Relaxed crystal structures

Cu2CoRhO4 (P-3m1), relaxed in r2SCAN:
{"group": "P-3m1", "cell": {"a": 2.949, "c": 11.381}, "sites": [["Rh", "1a", 0, 0, 0], ["Co", "1b", 0, 0, 0.5], ["Cu", "2d", "1/3", "2/3", 0.2577], ["O", "2d", "1/3", "2/3", 0.0964], ["O", "2d", "1/3", "2/3", 0.4183]]}
